Relaxed structures from a DFT study of F at the Σ11 (113)[1-10] symmetric tilt grain boundary in fcc Rh

They can include metastable forms and reference structures, such as a clean host or a free molecule. Learned potentials proposed many of the starting structures, and made any amorphous part.

A periodic cell (FRh167), relaxed in r2SCAN with the first 21 atoms held:
168
Lattice="9.4061 4.4566 0 0 8.9132 0 0 0 27.7499" pbc="T T T"
Rh 1.344 3.24 0
Rh 4.031 3.24 0
Rh 6.719 3.24 0
Rh 0 7.696 0
Rh 2.687 7.696 0
Rh 5.375 7.696 0
Rh 8.062 7.696 0
Rh 0 1.211 1.266
Rh 1.344 5.667 1.266
Rh 4.031 5.668 1.266
Rh 6.719 5.668 1.266
Rh 2.687 10.124 1.266
Rh 5.375 10.124 1.266
Rh 8.062 10.124 1.266
Rh 0 1.211 26.484
Rh 1.344 5.667 26.484
Rh 4.031 5.668 26.484
Rh 6.719 5.668 26.484
Rh 2.687 10.124 26.484
Rh 5.375 10.124 26.484
Rh 8.062 10.124 26.484
Rh 2.686 3.652 2.326
Rh 5.373 3.653 2.329
Rh 1.342 8.108 2.326
Rh 4.03 8.108 2.326
Rh 6.717 8.109 2.329
Rh 9.405 8.109 2.326
Rh 8.061 12.564 2.326
Rh 1.343 1.633 3.507
Rh -0.001 6.089 3.508
Rh 2.687 6.089 3.508
Rh 5.376 6.09 3.51
Rh 8.061 6.091 3.509
Rh 4.031 10.547 3.509
Rh 6.716 10.547 3.51
Rh 1.343 4.058 4.649
Rh 4.031 4.059 4.648
Rh 6.719 4.059 4.647
Rh 2.686 8.514 4.645
Rh 5.373 8.515 4.647
Rh 8.06 8.517 4.647
Rh 9.405 12.971 4.645
Rh 0 2.035 5.791
Rh 2.684 2.035 5.791
Rh 1.342 6.492 5.793
Rh 4.03 6.491 5.792
Rh 6.722 6.494 5.803
Rh 8.06 10.948 5.792
Rh 5.367 10.95 5.803
Rh 0 4.469 6.94
Rh 2.685 4.47 6.94
Rh 5.375 4.471 6.942
Rh 8.066 4.469 6.935
Rh 1.343 8.929 6.94
Rh 4.025 8.926 6.935
Rh 6.716 8.927 6.941
Rh 4.029 2.447 8.085
Rh 1.343 2.451 8.095
Rh 0.001 6.904 8.082
Rh 2.686 6.904 8.082
Rh 5.373 6.905 8.081
Rh 8.064 6.904 8.085
Rh 6.719 11.361 8.081
Rh 0.006 0.431 9.232
Rh 4.032 4.876 9.229
Rh 6.727 4.871 9.232
Rh 2.679 9.345 9.232
Rh 5.364 9.328 9.232
Rh 8.06 9.333 9.229
Rh 1.343 4.881 9.252
Rh 5.368 2.846 10.36
Rh 0.014 2.852 10.383
Rh 2.67 2.852 10.384
Rh 1.342 7.313 10.376
Rh 4.029 7.306 10.364
Rh 6.722 7.303 10.36
Rh 8.061 11.761 10.364
Rh 2.711 5.302 11.512
Rh 5.382 5.284 11.544
Rh 8.083 5.302 11.549
Rh 6.709 9.741 11.544
Rh 4.008 9.759 11.549
Rh 9.38 9.759 11.512
Rh 1.342 0.861 11.572
Rh 4.033 3.262 12.6
Rh 6.704 3.27 12.604
Rh 2.702 7.736 12.606
Rh 5.385 7.726 12.604
Rh 8.056 7.719 12.599
Rh 9.386 12.193 12.606
F 1.335 3.719 13.083
Rh 9.39 5.644 13.883
Rh 4.023 5.671 13.858
Rh 6.712 5.67 13.876
Rh 1.34 5.77 13.876
Rh 2.696 10.101 13.883
Rh 5.375 10.127 13.877
Rh 8.063 10.128 13.858
Rh 1.341 3.16 15.106
Rh 4.025 3.232 15.123
Rh 6.711 3.241 15.139
Rh 2.692 7.684 15.141
Rh 5.376 7.698 15.139
Rh 8.063 7.688 15.122
Rh 9.394 12.14 15.141
Rh 1.342 0.781 16.195
Rh 2.686 5.254 16.188
Rh 5.373 5.258 16.192
Rh 8.057 5.259 16.203
Rh 4.033 9.716 16.203
Rh 6.718 9.715 16.192
Rh 9.404 9.71 16.188
Rh 0.006 2.824 17.364
Rh 2.676 2.824 17.362
Rh 5.372 2.825 17.381
Rh 1.342 7.274 17.378
Rh 4.032 7.279 17.379
Rh 6.717 7.282 17.381
Rh 8.057 11.735 17.379
Rh -0.001 0.396 18.518
Rh 1.342 4.853 18.51
Rh 4.026 4.851 18.513
Rh 6.717 4.852 18.516
Rh 2.685 9.309 18.518
Rh 5.373 9.309 18.517
Rh 8.063 9.308 18.513
Rh 1.343 2.425 19.657
Rh 4.027 2.425 19.658
Rh -0.001 6.88 19.662
Rh 2.686 6.881 19.662
Rh 5.374 6.879 19.662
Rh 8.064 6.881 19.658
Rh 6.716 11.336 19.662
Rh 5.372 4.45 20.806
Rh 2.684 4.451 20.807
Rh 8.06 4.451 20.808
Rh 1.342 8.907 20.81
Rh 4.03 8.908 20.808
Rh 6.718 8.906 20.806
Rh 9.405 8.908 20.807
Rh 2.685 2.019 21.954
Rh 1.341 6.476 21.956
Rh 4.029 6.476 21.955
Rh 6.716 6.475 21.957
Rh 9.404 6.476 21.954
Rh 5.373 10.932 21.957
Rh 8.059 10.932 21.956
Rh 1.342 4.047 23.1
Rh 4.029 4.047 23.1
Rh 6.717 4.047 23.102
Rh 2.686 8.504 23.101
Rh 5.373 8.503 23.102
Rh 8.061 8.504 23.1
Rh 9.404 12.96 23.101
Rh 1.342 1.624 24.241
Rh 2.686 6.081 24.242
Rh 5.374 6.08 24.242
Rh 8.062 6.081 24.241
Rh 4.029 10.538 24.242
Rh 6.717 10.537 24.242
Rh 9.405 10.537 24.242
Rh 2.686 3.647 25.422
Rh 5.372 3.646 25.423
Rh 1.342 8.103 25.423
Rh 4.029 8.103 25.423
Rh 6.717 8.103 25.423
Rh 9.404 8.103 25.423
Rh 8.06 12.559 25.423

A periodic cell (FRh167), relaxed in r2SCAN with the first 21 atoms held:
168
Lattice="9.4061 4.4566 0 0 8.9132 0 0 0 27.7499" pbc="T T T"
Rh 1.344 3.24 0
Rh 4.031 3.24 0
Rh 6.719 3.24 0
Rh 0 7.696 0
Rh 2.687 7.696 0
Rh 5.375 7.696 0
Rh 8.062 7.696 0
Rh 0 1.211 1.266
Rh 1.344 5.667 1.266
Rh 4.031 5.668 1.266
Rh 6.719 5.668 1.266
Rh 2.687 10.124 1.266
Rh 5.375 10.124 1.266
Rh 8.062 10.124 1.266
Rh 0 1.211 26.484
Rh 1.344 5.667 26.484
Rh 4.031 5.668 26.484
Rh 6.719 5.668 26.484
Rh 2.687 10.124 26.484
Rh 5.375 10.124 26.484
Rh 8.062 10.124 26.484
Rh -0.001 3.65 2.323
Rh 5.372 3.65 2.323
Rh 2.686 3.65 2.325
Rh 1.342 8.107 2.325
Rh 4.03 8.107 2.325
Rh 6.718 8.107 2.326
Rh 8.06 12.564 2.326
Rh 1.343 1.63 3.507
Rh 2.687 6.086 3.506
Rh 5.375 6.086 3.507
Rh 8.063 6.087 3.507
Rh 4.03 10.543 3.506
Rh 6.716 10.544 3.507
Rh 9.404 10.543 3.507
Rh 1.341 4.054 4.646
Rh 4.03 4.054 4.645
Rh 6.717 4.055 4.645
Rh 2.686 8.51 4.643
Rh 5.376 8.51 4.644
Rh 8.062 8.511 4.645
Rh 9.403 12.967 4.644
Rh 2.685 2.03 5.791
Rh 1.341 6.484 5.788
Rh 4.03 6.484 5.788
Rh 6.718 6.486 5.791
Rh 9.404 6.488 5.791
Rh 5.372 10.944 5.79
Rh 8.058 10.943 5.791
Rh 2.686 4.462 6.938
Rh 5.375 4.462 6.937
Rh 8.066 4.465 6.944
Rh 1.342 8.919 6.93
Rh 4.029 8.919 6.93
Rh 6.712 8.921 6.943
Rh 9.403 8.919 6.938
Rh 1.343 2.441 8.084
Rh 4.03 2.441 8.084
Rh 0.001 6.893 8.077
Rh 2.687 6.894 8.077
Rh 5.373 6.894 8.077
Rh 8.06 6.897 8.083
Rh 6.719 11.354 8.083
Rh 1.343 4.868 9.23
Rh 4.029 4.868 9.23
Rh 6.716 4.867 9.228
Rh 9.402 4.87 9.223
Rh 2.686 9.323 9.216
Rh 5.376 9.326 9.223
Rh 8.062 9.323 9.228
Rh 0 2.842 10.374
Rh 2.686 2.833 10.385
Rh 5.371 2.842 10.373
Rh 1.34 7.293 10.351
Rh 4.032 7.294 10.351
Rh 6.714 7.287 10.37
Rh 8.064 11.744 10.37
Rh 1.326 0.831 11.508
Rh 5.375 5.279 11.547
Rh 8.063 5.279 11.546
Rh 4.046 9.744 11.507
Rh 6.716 9.735 11.545
Rh 9.402 9.736 11.547
Rh 2.686 5.29 11.567
Rh 1.351 3.251 12.621
Rh 4.018 3.253 12.62
Rh 6.716 3.258 12.61
Rh 0.004 7.727 12.606
Rh 2.684 7.679 12.571
Rh 5.365 7.728 12.605
Rh 8.059 7.715 12.61
Rh 1.314 5.674 13.874
Rh 4.052 5.674 13.874
Rh 6.729 5.682 13.874
Rh 9.395 5.694 13.874
F 2.691 9.406 13.875
Rh 8.043 10.139 13.873
Rh 5.377 10.15 13.874
Rh 1.35 3.25 15.128
Rh 4.017 3.251 15.129
Rh 6.715 3.258 15.14
Rh 0.004 7.727 15.144
Rh 5.365 7.727 15.144
Rh 8.058 7.715 15.14
Rh 2.684 7.679 15.178
Rh 1.325 0.831 16.241
Rh 2.686 5.29 16.181
Rh 5.375 5.28 16.202
Rh 8.062 5.28 16.203
Rh 4.046 9.745 16.241
Rh 6.716 9.736 16.204
Rh 9.402 9.737 16.202
Rh 0 2.842 17.375
Rh 2.685 2.833 17.364
Rh 5.37 2.842 17.375
Rh 1.34 7.293 17.398
Rh 4.032 7.293 17.398
Rh 6.713 7.287 17.379
Rh 8.064 11.744 17.379
Rh 1.343 4.867 18.52
Rh 4.029 4.867 18.52
Rh 6.716 4.866 18.521
Rh 9.402 4.868 18.527
Rh 2.685 9.321 18.533
Rh 5.375 9.325 18.526
Rh 8.061 9.323 18.521
Rh 1.343 2.441 19.665
Rh 4.03 2.441 19.665
Rh 0 6.894 19.672
Rh 2.686 6.894 19.672
Rh 5.372 6.894 19.672
Rh 8.059 6.897 19.667
Rh 6.718 11.354 19.666
Rh 2.686 4.461 20.811
Rh 5.375 4.462 20.812
Rh 8.066 4.464 20.806
Rh 1.342 8.919 20.819
Rh 4.029 8.919 20.819
Rh 6.711 8.922 20.806
Rh 9.402 8.919 20.812
Rh 2.685 2.028 21.959
Rh 1.34 6.484 21.962
Rh 4.029 6.484 21.962
Rh 6.718 6.486 21.959
Rh 9.404 6.487 21.959
Rh 5.372 10.944 21.959
Rh 8.058 10.942 21.959
Rh 1.341 4.055 23.104
Rh 4.03 4.055 23.104
Rh 6.716 4.055 23.104
Rh 2.686 8.511 23.106
Rh 5.375 8.511 23.105
Rh 8.061 8.512 23.104
Rh 9.402 12.968 23.105
Rh 1.343 1.63 24.244
Rh 2.686 6.085 24.244
Rh 5.375 6.086 24.243
Rh 8.062 6.087 24.243
Rh 4.029 10.543 24.244
Rh 6.716 10.544 24.243
Rh 9.404 10.543 24.243
Rh 2.686 3.65 25.425
Rh 5.372 3.649 25.427
Rh 1.341 8.105 25.425
Rh 4.029 8.105 25.425
Rh 6.717 8.105 25.424
Rh 9.405 8.105 25.427
Rh 8.06 12.562 25.424

A periodic cell (FRh167), relaxed in r2SCAN with the first 21 atoms held:
168
Lattice="9.4061 4.4566 0 0 8.9132 0 0 0 27.7499" pbc="T T T"
Rh 1.344 3.24 0
Rh 4.031 3.24 0
Rh 6.719 3.24 0
Rh 0 7.696 0
Rh 2.687 7.696 0
Rh 5.375 7.696 0
Rh 8.062 7.696 0
Rh 0 1.211 1.266
Rh 1.344 5.667 1.266
Rh 4.031 5.668 1.266
Rh 6.719 5.668 1.266
Rh 2.687 10.124 1.266
Rh 5.375 10.124 1.266
Rh 8.062 10.124 1.266
Rh 0 1.211 26.484
Rh 1.344 5.667 26.484
Rh 4.031 5.668 26.484
Rh 6.719 5.668 26.484
Rh 2.687 10.124 26.484
Rh 5.375 10.124 26.484
Rh 8.062 10.124 26.484
Rh 2.686 3.651 2.328
Rh 5.374 3.652 2.327
Rh 1.342 8.105 2.324
Rh 4.03 8.105 2.324
Rh 6.719 8.108 2.329
Rh 9.404 8.109 2.327
Rh 8.059 12.565 2.329
Rh 1.343 1.63 3.506
Rh 2.687 6.086 3.508
Rh 5.376 6.088 3.51
Rh 8.068 6.089 3.516
Rh 4.031 10.543 3.506
Rh 6.711 10.545 3.516
Rh 9.404 10.545 3.509
Rh 1.345 4.057 4.65
Rh 6.719 4.054 4.646
Rh 0 8.512 4.644
Rh 2.687 8.508 4.643
Rh 5.373 8.512 4.644
Rh 8.06 8.511 4.646
Rh 4.028 4.057 4.651
Rh 0.008 2.033 5.811
Rh 2.685 2.023 5.781
Rh 1.342 6.485 5.794
Rh 4.029 6.485 5.794
Rh 6.718 6.484 5.791
Rh 5.364 10.947 5.81
Rh 8.059 10.94 5.79
Rh 5.382 4.468 6.937
Rh 8.069 4.452 6.946
Rh 1.345 8.917 6.931
Rh 4.028 8.917 6.931
Rh 6.711 8.909 6.945
Rh 9.397 8.925 6.936
Rh 2.687 4.468 6.959
Rh 1.305 2.448 8.053
Rh 4.069 2.448 8.052
Rh 2.687 6.916 8.099
Rh 5.377 6.893 8.085
Rh 8.054 6.893 8.086
Rh 6.727 11.35 8.085
Rh 9.403 11.349 8.084
Rh 0.008 0.423 9.24
Rh 1.34 4.877 9.231
Rh 4.031 4.877 9.231
Rh 6.717 4.865 9.232
Rh 2.686 9.267 9.235
Rh 5.365 9.336 9.239
Rh 8.062 9.322 9.232
F 2.687 2.529 9.92
Rh 5.391 2.834 10.379
Rh 1.329 7.277 10.374
Rh 4.043 7.278 10.374
Rh 6.719 7.288 10.372
Rh 9.387 7.291 10.379
Rh 8.059 11.744 10.372
Rh 2.686 5.241 11.535
Rh 1.327 0.798 11.569
Rh 0.02 5.245 11.551
Rh 5.353 5.246 11.55
Rh 8.054 5.267 11.554
Rh 4.045 9.712 11.568
Rh 6.725 9.723 11.554
Rh 1.389 3.239 12.569
Rh 3.982 3.238 12.568
Rh 6.71 3.244 12.617
Rh -0.001 7.701 12.613
Rh 2.685 7.695 12.603
Rh 5.372 7.701 12.613
Rh 8.066 7.701 12.618
Rh 2.684 10.123 13.848
Rh 1.346 5.671 13.875
Rh 4.024 5.671 13.876
Rh 6.709 5.68 13.867
Rh 9.396 5.677 13.871
Rh 5.379 10.133 13.871
Rh 8.066 10.137 13.866
Rh 1.34 3.24 15.116
Rh 4.03 3.24 15.115
Rh 6.716 3.244 15.141
Rh 2.685 7.694 15.133
Rh 5.374 7.703 15.142
Rh 8.059 7.701 15.141
Rh 9.402 12.159 15.142
Rh 1.341 0.806 16.192
Rh 0.001 5.262 16.198
Rh 2.687 5.263 16.195
Rh 5.372 5.262 16.198
Rh 8.061 5.262 16.198
Rh 4.031 9.719 16.192
Rh 6.719 9.719 16.199
Rh -0.001 2.827 17.376
Rh 2.686 2.835 17.353
Rh 5.372 2.827 17.376
Rh 1.343 7.284 17.377
Rh 4.029 7.284 17.377
Rh 6.717 7.284 17.38
Rh 8.06 11.74 17.38
Rh 0 0.403 18.517
Rh 1.343 4.859 18.517
Rh 4.029 4.859 18.517
Rh 6.716 4.859 18.518
Rh 2.686 9.319 18.513
Rh 5.372 9.317 18.516
Rh 8.062 9.316 18.518
Rh 1.346 2.431 19.657
Rh 4.028 2.431 19.657
Rh -0.001 6.887 19.664
Rh 2.687 6.887 19.662
Rh 5.374 6.887 19.663
Rh 8.062 6.886 19.663
Rh 6.717 11.343 19.663
Rh -0.001 4.454 20.809
Rh 2.686 4.456 20.808
Rh 5.373 4.454 20.809
Rh 8.062 4.455 20.809
Rh 1.343 8.913 20.807
Rh 4.029 8.913 20.808
Rh 6.717 8.912 20.808
Rh 2.685 2.024 21.954
Rh 1.342 6.48 21.956
Rh 4.029 6.48 21.956
Rh 6.717 6.48 21.955
Rh 9.404 6.48 21.956
Rh 5.373 10.936 21.956
Rh 8.06 10.937 21.956
Rh 1.342 4.05 23.101
Rh 4.03 4.05 23.101
Rh 6.717 4.051 23.101
Rh 2.686 8.507 23.101
Rh 5.373 8.507 23.101
Rh 8.061 8.507 23.101
Rh 9.405 12.963 23.101
Rh 1.343 1.627 24.241
Rh 2.686 6.083 24.242
Rh 5.374 6.083 24.242
Rh 8.061 6.082 24.242
Rh 4.03 10.54 24.241
Rh 6.718 10.539 24.242
Rh 9.405 10.54 24.242
Rh 2.686 3.648 25.423
Rh 5.373 3.647 25.424
Rh 1.342 8.105 25.423
Rh 4.029 8.105 25.423
Rh 6.717 8.104 25.423
Rh 9.404 8.104 25.424
Rh 8.06 12.561 25.424

A periodic cell (FRh167), relaxed in r2SCAN with the first 21 atoms held:
168
Lattice="9.4061 4.4566 0 0 8.9132 0 0 0 27.7499" pbc="T T T"
Rh 1.344 3.24 0
Rh 4.031 3.24 0
Rh 6.719 3.24 0
Rh 0 7.696 0
Rh 2.687 7.696 0
Rh 5.375 7.696 0
Rh 8.062 7.696 0
Rh 0 1.211 1.266
Rh 1.344 5.667 1.266
Rh 4.031 5.668 1.266
Rh 6.719 5.668 1.266
Rh 2.687 10.124 1.266
Rh 5.375 10.124 1.266
Rh 8.062 10.124 1.266
Rh 0 1.211 26.484
Rh 1.344 5.667 26.484
Rh 4.031 5.668 26.484
Rh 6.719 5.668 26.484
Rh 2.687 10.124 26.484
Rh 5.375 10.124 26.484
Rh 8.062 10.124 26.484
Rh 2.686 3.65 2.325
Rh 5.375 3.651 2.328
Rh 1.342 8.107 2.324
Rh 4.03 8.108 2.326
Rh 6.716 8.108 2.328
Rh 9.404 8.106 2.325
Rh 8.06 12.564 2.326
Rh 1.343 1.63 3.507
Rh -0.001 6.087 3.505
Rh 2.687 6.087 3.505
Rh 5.374 6.087 3.507
Rh 8.061 6.088 3.507
Rh 4.031 10.544 3.507
Rh 6.718 10.544 3.508
Rh 1.343 4.054 4.646
Rh 4.031 4.053 4.644
Rh 0 8.511 4.645
Rh 2.684 8.511 4.645
Rh 8.06 8.51 4.644
Rh 6.724 4.056 4.654
Rh 5.367 8.513 4.654
Rh -0.001 2.031 5.792
Rh 2.684 2.031 5.792
Rh 1.342 6.488 5.792
Rh 4.026 6.487 5.787
Rh 6.716 6.488 5.791
Rh 5.373 10.944 5.791
Rh 8.064 10.944 5.787
Rh 2.687 4.463 6.935
Rh 5.374 4.463 6.935
Rh 8.063 4.465 6.938
Rh 1.343 8.924 6.942
Rh 4.029 8.922 6.938
Rh 6.717 8.92 6.935
Rh 9.405 8.919 6.935
Rh 1.343 2.441 8.101
Rh 4.031 2.437 8.084
Rh 0.005 6.903 8.08
Rh 2.683 6.903 8.08
Rh 5.369 6.889 8.085
Rh 8.062 6.894 8.084
Rh 6.725 11.346 8.084
Rh 0.013 0.422 9.245
Rh 1.342 4.88 9.23
Rh 4.027 4.872 9.224
Rh 6.721 4.873 9.221
Rh 2.673 9.336 9.246
Rh 5.37 9.329 9.221
Rh 8.063 9.329 9.223
Rh 2.688 2.837 10.359
Rh 5.375 2.839 10.361
Rh 1.342 7.325 10.379
Rh 4.01 7.309 10.364
Rh 6.715 7.296 10.361
Rh 9.402 7.293 10.359
Rh 8.08 11.765 10.364
Rh 2.704 5.283 11.535
Rh 5.374 5.277 11.543
Rh 8.044 5.268 11.528
Rh 4.046 9.726 11.528
Rh 6.717 9.733 11.543
Rh 9.385 9.739 11.534
F 1.34 1.061 12.224
Rh 4.018 3.235 12.597
Rh 1.341 3.324 12.586
Rh 6.715 3.258 12.605
Rh 2.696 7.696 12.596
Rh 5.374 7.715 12.605
Rh 8.071 7.691 12.597
Rh 9.393 12.152 12.596
Rh 9.322 5.642 13.934
Rh 1.34 5.656 13.854
Rh 4.02 5.687 13.878
Rh 6.698 5.676 13.872
Rh 2.764 10.099 13.933
Rh 5.389 10.133 13.871
Rh 8.067 10.143 13.878
Rh 1.34 3.224 15.12
Rh 6.718 3.249 15.139
Rh 4.038 3.266 15.132
Rh 0.006 7.698 15.133
Rh 2.675 7.699 15.133
Rh 5.369 7.705 15.138
Rh 8.049 7.721 15.133
Rh 1.342 0.803 16.209
Rh 0.002 5.264 16.196
Rh 2.682 5.264 16.196
Rh 5.372 5.268 16.2
Rh 8.067 5.273 16.193
Rh 4.023 9.729 16.192
Rh 6.718 9.725 16.199
Rh 0 2.832 17.377
Rh 2.683 2.833 17.377
Rh 5.373 2.831 17.379
Rh 1.342 7.283 17.382
Rh 4.028 7.287 17.381
Rh 6.716 7.288 17.379
Rh 8.062 11.744 17.38
Rh 1.342 4.863 18.518
Rh 4.029 4.864 18.518
Rh 6.716 4.864 18.517
Rh 9.401 4.864 18.521
Rh 2.688 9.32 18.521
Rh 5.374 9.32 18.516
Rh 8.06 9.321 18.518
Rh 1.343 2.435 19.662
Rh 4.031 2.434 19.664
Rh 2.687 6.89 19.666
Rh 5.374 6.89 19.662
Rh 8.06 6.891 19.665
Rh 6.717 11.347 19.663
Rh 9.404 11.346 19.666
Rh 2.685 4.458 20.811
Rh 5.369 4.456 20.816
Rh 8.059 4.458 20.809
Rh 1.342 8.914 20.809
Rh 4.031 8.915 20.809
Rh 6.721 8.914 20.816
Rh 9.405 8.914 20.811
Rh 2.685 2.025 21.956
Rh 1.341 6.482 21.958
Rh 4.029 6.483 21.958
Rh 6.715 6.481 21.957
Rh 9.403 6.482 21.956
Rh 5.373 10.938 21.957
Rh 8.06 10.94 21.957
Rh 1.342 4.052 23.103
Rh 4.03 4.052 23.103
Rh 6.717 4.052 23.103
Rh 2.686 8.509 23.102
Rh 5.373 8.508 23.104
Rh 8.06 8.508 23.103
Rh 9.405 12.965 23.102
Rh 1.342 1.627 24.242
Rh 2.686 6.084 24.243
Rh 5.374 6.084 24.243
Rh 8.062 6.084 24.242
Rh 4.029 10.54 24.243
Rh 6.717 10.541 24.242
Rh 9.405 10.541 24.243
Rh 2.686 3.648 25.423
Rh 5.372 3.648 25.425
Rh 1.342 8.105 25.424
Rh 4.029 8.105 25.425
Rh 6.717 8.104 25.425
Rh 9.403 8.105 25.423
Rh 8.06 12.561 25.425

A periodic cell (FRh168), relaxed in r2SCAN with the first 21 atoms held:
169
Lattice="9.4061 4.4566 0 0 8.9132 0 0 0 27.7499" pbc="T T T"
Rh 1.344 3.24 0
Rh 4.031 3.24 0
Rh 6.719 3.24 0
Rh 0 7.696 0
Rh 2.687 7.696 0
Rh 5.375 7.696 0
Rh 8.062 7.696 0
Rh 0 1.211 1.266
Rh 1.344 5.667 1.266
Rh 4.031 5.668 1.266
Rh 6.719 5.668 1.266
Rh 2.687 10.124 1.266
Rh 5.375 10.124 1.266
Rh 8.062 10.124 1.266
Rh 0 1.211 26.484
Rh 1.344 5.667 26.484
Rh 4.031 5.668 26.484
Rh 6.719 5.668 26.484
Rh 2.687 10.124 26.484
Rh 5.375 10.124 26.484
Rh 8.062 10.124 26.484
Rh 0 3.65 2.32
Rh 5.372 3.65 2.32
Rh 2.686 3.651 2.321
Rh 1.343 8.107 2.319
Rh 4.029 8.107 2.32
Rh 6.717 8.107 2.32
Rh 8.061 12.564 2.32
Rh 1.344 1.632 3.502
Rh 0 6.087 3.498
Rh 2.687 6.088 3.499
Rh 5.373 6.087 3.498
Rh 8.062 6.087 3.499
Rh 4.029 10.545 3.501
Rh 6.717 10.544 3.499
Rh 1.343 4.056 4.637
Rh 4.029 4.056 4.637
Rh 6.718 4.055 4.634
Rh 0.001 8.513 4.633
Rh 2.686 8.514 4.635
Rh 5.372 8.513 4.633
Rh 8.061 8.511 4.634
Rh 2.685 2.033 5.784
Rh 1.343 6.49 5.777
Rh 4.027 6.49 5.777
Rh 6.713 6.487 5.769
Rh 9.404 6.489 5.78
Rh 5.372 10.946 5.78
Rh 8.063 10.943 5.768
Rh 0.001 4.468 6.92
Rh 2.686 4.465 6.924
Rh 5.371 4.468 6.921
Rh 8.062 4.466 6.918
Rh 1.345 8.922 6.923
Rh 4.027 8.922 6.923
Rh 6.717 8.922 6.918
Rh 1.342 2.442 8.072
Rh 4.031 2.442 8.072
Rh 0.003 6.901 8.06
Rh 2.687 6.899 8.067
Rh 5.371 6.902 8.06
Rh 8.055 6.9 8.054
Rh 6.725 11.357 8.054
Rh 0 0.42 9.204
Rh 1.346 4.872 9.213
Rh 4.026 4.872 9.213
Rh 6.721 4.882 9.198
Rh 2.686 9.327 9.224
Rh 5.372 9.333 9.204
Rh 8.057 9.339 9.198
Rh 5.403 2.844 10.319
Rh 1.336 7.289 10.34
Rh 4.034 7.289 10.341
Rh 6.711 7.307 10.335
Rh 9.374 7.301 10.319
Rh 8.066 11.763 10.334
Rh 2.686 2.821 10.359
Rh 1.348 0.819 11.541
Rh 2.686 5.233 11.529
Rh 5.414 5.311 11.505
Rh 8.08 5.287 11.529
Rh 4.024 9.733 11.54
Rh 6.699 9.744 11.528
Rh 9.364 9.768 11.506
Rh 1.145 3.313 12.517
Rh 4.225 3.314 12.518
Rh 6.77 3.272 12.597
Rh 2.685 7.598 12.558
Rh 5.376 7.72 12.599
Rh 8.006 7.729 12.597
Rh 9.4 12.176 12.599
F 2.684 2.832 13.876
Rh 1.318 5.677 13.873
Rh 4.048 5.678 13.874
Rh 6.719 5.687 13.873
Rh 9.401 5.667 13.874
Rh 2.684 9.667 13.874
Rh 5.372 10.124 13.874
Rh 8.055 10.143 13.874
Rh 1.144 3.314 15.232
Rh 4.225 3.314 15.232
Rh 6.769 3.272 15.153
Rh 2.684 7.599 15.191
Rh 5.375 7.72 15.151
Rh 8.005 7.729 15.153
Rh 9.399 12.176 15.151
Rh 1.347 0.821 16.207
Rh 2.685 5.235 16.22
Rh 5.415 5.313 16.243
Rh 8.079 5.289 16.219
Rh 4.025 9.735 16.208
Rh 6.699 9.745 16.22
Rh 9.363 9.77 16.244
Rh 2.686 2.822 17.389
Rh 5.403 2.845 17.43
Rh 1.336 7.29 17.409
Rh 4.034 7.29 17.408
Rh 6.711 7.308 17.415
Rh 9.374 7.301 17.43
Rh 8.066 11.764 17.415
Rh 0 0.419 18.546
Rh 1.346 4.871 18.537
Rh 4.026 4.871 18.537
Rh 2.686 9.326 18.525
Rh 5.372 9.332 18.546
Rh 6.72 4.882 18.551
Rh 8.057 9.339 18.551
Rh 1.342 2.443 19.677
Rh 4.031 2.443 19.678
Rh 0.002 6.902 19.69
Rh 2.687 6.9 19.682
Rh 5.37 6.903 19.69
Rh 8.054 6.902 19.695
Rh 6.725 11.358 19.695
Rh 0.001 4.468 20.829
Rh 2.686 4.466 20.826
Rh 5.37 4.468 20.829
Rh 8.061 4.466 20.832
Rh 1.345 8.922 20.827
Rh 4.027 8.922 20.826
Rh 6.716 8.923 20.831
Rh 2.685 2.033 21.965
Rh 1.343 6.49 21.973
Rh 4.027 6.49 21.973
Rh 6.713 6.486 21.981
Rh 9.404 6.489 21.97
Rh 5.372 10.945 21.97
Rh 8.063 10.943 21.982
Rh 1.343 4.058 23.112
Rh 4.029 4.058 23.112
Rh 6.718 4.056 23.115
Rh 0 8.514 23.116
Rh 2.686 8.515 23.115
Rh 5.371 8.514 23.116
Rh 8.06 8.513 23.115
Rh 1.343 1.632 24.249
Rh 4.029 10.545 24.249
Rh 0 6.087 24.252
Rh 2.686 6.088 24.251
Rh 5.373 6.087 24.253
Rh 8.062 6.088 24.251
Rh 6.716 10.544 24.251
Rh -0.001 3.649 25.43
Rh 2.686 3.649 25.429
Rh 5.372 3.649 25.43
Rh 1.342 8.106 25.431
Rh 4.029 8.107 25.43
Rh 6.717 8.106 25.43
Rh 8.06 12.563 25.43
